Relaxed structures: I4/mcm Ba3SiO5(112) on F-43m SiC(110)

1 cell of Ba3SiO5(112) on 6 of SiC(110), with [11-1] along [1-1-1]; the film is strained by +3.9% and −1.0% in the plane and −0.7% along its normal. The learned potential PET-MAD placed the film on the substrate, for up to three pairs of terminations. DFT then relaxed up to 6 Å on each side of the interface, with the rest of the substrate held and the rest of the film rigid, and the same atoms of each slab alone.

The interface (30 Ba, 72 C, 50 O and 82 Si atoms), relaxed in r2SCAN+rVV10:
234
Lattice="6.1523 4.3503 0 -6.1523 8.7007 0 0 0 50.4" pbc="T T F"
C -0.002 1.129 6.58
C -3.079 5.479 6.58
C -0.002 5.479 6.58
C 3.074 5.479 6.58
C -3.079 9.83 6.58
C -0.002 9.83 6.58
Si 1.534 1.952 6.818
Si -1.542 6.303 6.818
Si 1.534 6.303 6.818
Si 4.61 6.303 6.818
Si -1.542 10.653 6.818
Si 1.534 10.653 6.818
Si -0.001 0.003 8.049
Si -3.077 4.353 8.049
Si -0.001 4.353 8.049
Si 3.075 4.353 8.049
Si -3.077 8.703 8.049
Si -0.001 8.703 8.049
C -1.54 3.291 8.087
C 1.536 3.291 8.087
C 4.612 3.291 8.087
C -4.616 7.641 8.087
C -1.54 7.641 8.087
C 1.536 7.641 8.087
C -0.002 1.084 9.631
C -3.078 5.435 9.631
C -0.002 5.435 9.631
C 3.075 5.435 9.631
C -3.078 9.785 9.631
C -0.002 9.785 9.631
Si 1.537 2.173 9.658
Si -1.539 6.523 9.658
Si 1.537 6.523 9.658
Si 4.613 6.523 9.658
Si -1.539 10.873 9.658
Si 1.537 10.873 9.658
Si -0.001 0.002 11.172
C -1.54 3.267 11.176
C 1.536 3.267 11.176
C 4.613 3.267 11.176
Si -3.077 4.353 11.172
Si -0.001 4.353 11.172
Si 3.075 4.353 11.172
C -4.616 7.617 11.176
C -1.54 7.617 11.176
C 1.536 7.617 11.176
Si -3.077 8.703 11.172
Si -0.001 8.703 11.172
C 0 1.088 12.711
Si -1.538 2.175 12.711
Si 1.538 2.175 12.711
C -3.076 5.438 12.711
C 0 5.438 12.711
C 3.076 5.438 12.711
Si -4.614 6.526 12.711
Si -1.538 6.525 12.711
Si 1.538 6.525 12.711
C -3.076 9.788 12.711
C 0 9.788 12.711
Si -1.538 10.876 12.711
Si 0 0 14.249
C -1.538 3.263 14.249
C 1.538 3.263 14.249
C 4.614 3.263 14.249
Si -3.076 4.35 14.249
Si 0 4.35 14.249
Si 3.076 4.35 14.249
C -4.614 7.613 14.249
C -1.538 7.613 14.249
C 1.538 7.613 14.249
Si -3.076 8.701 14.249
Si 0 8.701 14.249
C 0 1.088 15.787
Si -1.538 2.175 15.787
Si 1.538 2.175 15.787
C -3.076 5.438 15.787
C 0 5.438 15.787
C 3.076 5.438 15.787
Si -4.614 6.526 15.787
Si -1.538 6.525 15.787
Si 1.538 6.525 15.787
C -3.076 9.788 15.787
C 0 9.788 15.787
Si -1.538 10.876 15.787
Si 0 0 17.325
C -1.538 3.263 17.325
C 1.538 3.263 17.325
C 4.614 3.263 17.325
Si -3.076 4.35 17.325
Si 0 4.35 17.325
Si 3.076 4.35 17.325
C -4.614 7.613 17.325
C -1.538 7.613 17.325
C 1.538 7.613 17.325
Si -3.076 8.701 17.325
Si 0 8.701 17.325
C -3.071 5.45 18.846
C 0.002 1.09 18.868
Si 1.54 2.181 18.873
C 0.001 5.437 18.86
C 3.076 5.43 18.88
Si -1.53 6.534 18.866
Si 1.541 6.525 18.863
Si 4.612 6.52 18.868
C -3.076 9.792 18.862
C 0.001 9.787 18.881
Si -1.534 10.88 18.872
Si 1.532 10.877 18.866
Si 3.078 8.69 20.344
C -1.536 3.246 20.411
C 1.541 3.251 20.42
Si 0.005 4.337 20.381
Si 3.081 4.346 20.441
C -4.619 7.603 20.409
C -1.527 7.613 20.403
C 1.542 7.606 20.385
Si -3.074 8.691 20.376
Si 0.006 8.704 20.443
C -1.539 11.949 20.41
Si -0.006 13.039 20.394
C -3.062 5.495 21.876
C 0.015 5.465 21.938
C 0.004 1.095 21.974
Si 1.532 2.18 22.006
C 3.072 5.439 22.011
Si -1.513 6.543 21.981
Si 1.559 6.533 21.963
Si 4.606 6.501 22.003
C -3.076 9.812 21.958
C -0.01 9.776 22.036
Si 1.51 10.848 21.978
Si -1.52 10.878 21.997
Si -3.062 8.398 23.123
Si 3.091 8.509 23.075
Si 0.019 4.142 23.205
Si -0.014 12.809 23.257
C 1.563 7.677 23.382
C -1.54 3.316 23.489
C 1.529 3.261 23.517
C 4.597 3.286 23.463
Si 3.065 4.295 23.546
C -4.607 7.604 23.492
C -1.539 7.6 23.498
Si 0.004 8.594 23.594
O 3.064 4.911 25.095
O 0.098 9.179 25.201
Ba -2.759 10.39 25.56
Ba 2.449 7.565 25.927
Ba -3.853 6.935 26.408
Ba 0.016 2.988 26.553
Si 2.918 4.803 26.776
Si -0.308 9.091 26.878
O -4.725 9.338 26.926
O -1.756 8.405 27.048
O -2.071 4.761 27.091
O 1.442 5.342 27.123
O 4.054 5.832 27.303
O 3.157 3.335 27.367
O -0.288 10.63 27.363
O 0.817 8.298 27.727
Ba 5.603 4.173 28.666
Ba -0.556 6.114 28.708
Ba 3.293 7.639 29.123
Ba -3.425 10.051 29.111
O 0.107 2.863 29.153
O -3.023 5.59 30.239
O -4.579 7.765 30.216
Ba 0.313 9.586 30.206
O -1.902 8.047 30.433
O -1.679 11.478 30.705
Si -0.097 2.753 30.769
Si -3.198 7.106 30.806
O 1.472 7.069 30.817
O 4.739 6.165 31.075
Ba 2.605 4.662 31.297
O 1.246 2.089 31.438
O -0.277 4.251 31.43
O -3.282 7.03 32.432
Ba -0.354 6.698 32.666
Ba 3.127 8.297 32.664
Ba -2.62 9.894 32.665
Ba 0.049 12.648 32.665
O 0.307 9.564 32.9
O 3.452 3.643 33.899
O 1.931 5.806 33.895
Ba 0.571 3.229 34.033
O 4.591 6.078 34.256
O -1.347 5.132 34.546
O -4.423 9.484 34.546
Si 0.177 9.476 34.531
Si 3.28 5.142 34.56
O -1.132 8.539 34.835
Ba -3.265 7.036 35.057
O 1.527 8.813 35.198
O 0.005 10.975 35.19
O 3.152 5.054 36.192
Ba -0.073 0.372 36.426
Ba -2.339 3.568 36.425
Ba 0.33 6.321 36.425
Ba -2.743 10.671 36.424
O 0.588 3.238 36.66
O -2.419 6.017 37.659
O -3.94 8.18 37.654
Ba 0.853 9.954 37.793
O -1.28 8.452 38.016
Si 0.459 3.149 38.291
Si -2.591 7.516 38.32
O 2.011 7.508 38.306
O -1.065 11.856 38.306
O -0.869 2.231 38.581
Ba 3.151 5.031 38.772
O 1.79 2.466 38.98
O 0.279 4.636 38.972
O -2.718 7.415 39.966
Ba 0.21 7.117 40.09
Ba -5.546 8.67 40.083
Ba -2.388 4.245 40.188
Ba -2.093 10.344 40.339
O 0.626 10.006 40.357
O 4.063 4.12 41.196
O 2.593 6.321 41.18
Ba 1.141 3.604 41.701
O -0.922 2.059 41.831
Si 3.835 5.562 41.951
Si 0.783 9.875 41.986
O -0.392 5.71 42.229
O -4.142 9.772 42.216
O 2.238 9.218 42.354
Ba -2.587 7.3 42.547
O -0.415 8.857 42.454
O 0.735 11.369 42.628
O 3.421 5.341 43.502
Ba 1.351 6.991 43.488
Ba 0.163 0.423 43.648

The strained slab of I4/mcm Ba3SiO5(112) alone (30 Ba, 50 O and 10 Si atoms), relaxed in r2SCAN+rVV10:
90
Lattice="6.1523 4.3503 0 -6.1523 8.7007 0 0 0 32" pbc="T T F"
Ba -2.833 9.814 6.922
Ba 2.095 7.619 7.081
O 0.039 9.283 7.051
O 2.706 3.253 7.888
Ba -0.093 2.969 8.011
O 3.866 5.762 8.099
O 1.217 5.406 8.207
O -2.303 4.544 8.315
O -4.679 9.183 8.37
Si 2.673 4.735 8.56
Si -0.375 9.054 8.605
O -1.754 8.18 8.713
Ba -3.841 6.658 8.894
O 0.873 8.309 9.375
O -0.634 10.488 9.359
Ba 5.55 4.276 10.215
O 2.827 4.58 10.186
Ba -0.311 6.024 10.358
Ba 3.25 7.489 10.467
Ba -3.31 10.302 10.471
O 0.015 2.842 10.582
O -2.961 5.648 11.558
O -4.478 7.807 11.559
Ba 0.315 9.6 11.786
O -1.825 8.058 11.97
Si -0.116 2.739 12.225
Si -3.145 7.132 12.246
O 1.44 7.073 12.259
O -1.588 11.492 12.283
O 4.729 6.154 12.527
Ba 2.595 4.651 12.749
O 1.236 2.078 12.89
O -0.287 4.24 12.882
O -3.292 7.019 13.884
Ba -0.364 6.688 14.118
Ba 3.118 8.286 14.116
Ba -2.63 9.883 14.117
Ba 0.039 12.637 14.117
O 0.297 9.553 14.352
O 1.921 5.795 15.347
O 3.442 3.632 15.351
Ba 0.561 3.218 15.485
O 4.581 6.067 15.708
O -1.357 5.121 15.998
Si 3.27 5.131 16.012
O -4.433 9.473 15.998
Si 0.167 9.465 15.983
O -1.142 8.528 16.287
Ba -3.275 7.025 16.509
O 1.517 8.803 16.65
O -0.005 10.964 16.642
O 3.142 5.043 17.644
Ba -0.083 0.361 17.878
Ba -2.349 3.557 17.877
Ba 0.32 6.311 17.877
Ba -2.753 10.66 17.876
O 0.578 3.227 18.112
O -2.429 6.006 19.111
O -3.95 8.169 19.107
Ba 0.843 9.943 19.245
O -1.29 8.441 19.468
Si 0.449 3.138 19.743
Si -2.6 7.505 19.771
O 2.001 7.497 19.758
O -1.075 11.845 19.758
O -0.879 2.22 20.033
Ba 3.141 5.02 20.224
O 1.78 2.455 20.432
O 0.269 4.626 20.424
O -2.727 7.404 21.418
Ba 0.2 7.106 21.543
Ba -5.556 8.659 21.535
Ba -2.398 4.234 21.64
O 0.616 9.995 21.809
Ba -2.103 10.334 21.791
O 4.053 4.109 22.648
O 2.583 6.31 22.632
Ba 1.131 3.594 23.153
O -0.932 2.049 23.283
Si 3.825 5.551 23.403
Si 0.773 9.864 23.438
O -0.402 5.699 23.681
O -4.152 9.762 23.668
O 2.228 9.207 23.806
O -0.425 8.847 23.906
Ba -2.596 7.289 23.999
O 0.725 11.358 24.08
Ba 1.342 6.98 24.94
O 3.411 5.33 24.954
Ba 0.153 0.412 25.1
